Relaxed point defects in Sc2Se3 (Fddd)

Each is one defect in a periodic cell, named by the atoms that it adds and removes. Nearby atoms may have rearranged, and its site needn't be the most stable one. Unless it was free, the lattice is the bulk crystal's, which may come from another functional.

One Se vacancy (Sc24Se35), relaxed in r2SCAN+rVV10:
59
Lattice="0 10.8201 0 0 -16.2302 -11.4821 -11.5116 48.6905 22.9641" pbc="T T T"
Se -0.938 -9.468 -8.612
Sc -0.933 -6.775 -8.611
Se -0.773 -4.058 -8.612
Sc -0.933 -1.341 -8.612
Sc -0.962 -1.321 -4.761
Se -0.956 1.347 -4.785
Se -0.998 -4.046 -4.683
Sc -2.915 1.355 -2.927
Se -2.88 4.058 -2.871
Se -2.86 9.468 -2.871
Sc -2.915 6.76 -2.814
Se -0.998 1.341 -1.058
Se -0.956 6.768 -0.956
Sc -0.962 9.436 -0.98
Se -4.793 12.181 -0.998
Sc -4.769 14.878 -0.965
Se -4.794 6.745 -0.938
Sc -2.859 6.759 0.968
Se -2.826 9.457 0.982
Se -2.859 14.888 0.984
Se -4.782 12.173 2.871
Sc -4.752 14.877 2.88
Se -4.766 17.583 2.871
Sc -4.752 20.289 2.861
Se -6.742 25.711 4.714
Se -2.826 14.889 4.759
Sc -2.859 17.586 4.773
Se -6.683 20.301 4.756
Se -2.859 20.277 4.757
Sc -6.631 23.01 4.832
Se -4.794 17.601 6.679
Sc -4.769 20.288 6.706
Se -8.585 23.015 6.711
Se -4.793 22.984 6.739
Sc -8.602 25.704 6.714
Se -8.655 28.399 6.702
Sc -6.705 22.985 8.637
Se -6.707 25.698 8.612
Sc -6.705 28.411 8.586
Se -6.676 31.108 8.612
Se -8.585 28.38 10.512
Se -8.655 33.817 10.521
Sc -8.602 36.512 10.509
Sc -10.727 33.826 12.19
Sc -6.631 28.385 12.392
Se -6.683 31.095 12.467
Se -10.428 36.426 12.532
Se -6.742 36.504 12.509
Se -10.513 42.017 12.459
Sc -8.573 41.732 14.291
Sc -8.573 36.714 14.415
Se -8.589 39.223 14.353
Se -10.428 42.02 16.173
Se -10.513 47.249 16.246
Sc -10.727 44.62 16.516
Sc -10.528 50.043 20.026
Se -10.564 47.338 20.094
Se -10.513 52.748 20.094
Sc -10.528 44.633 20.161
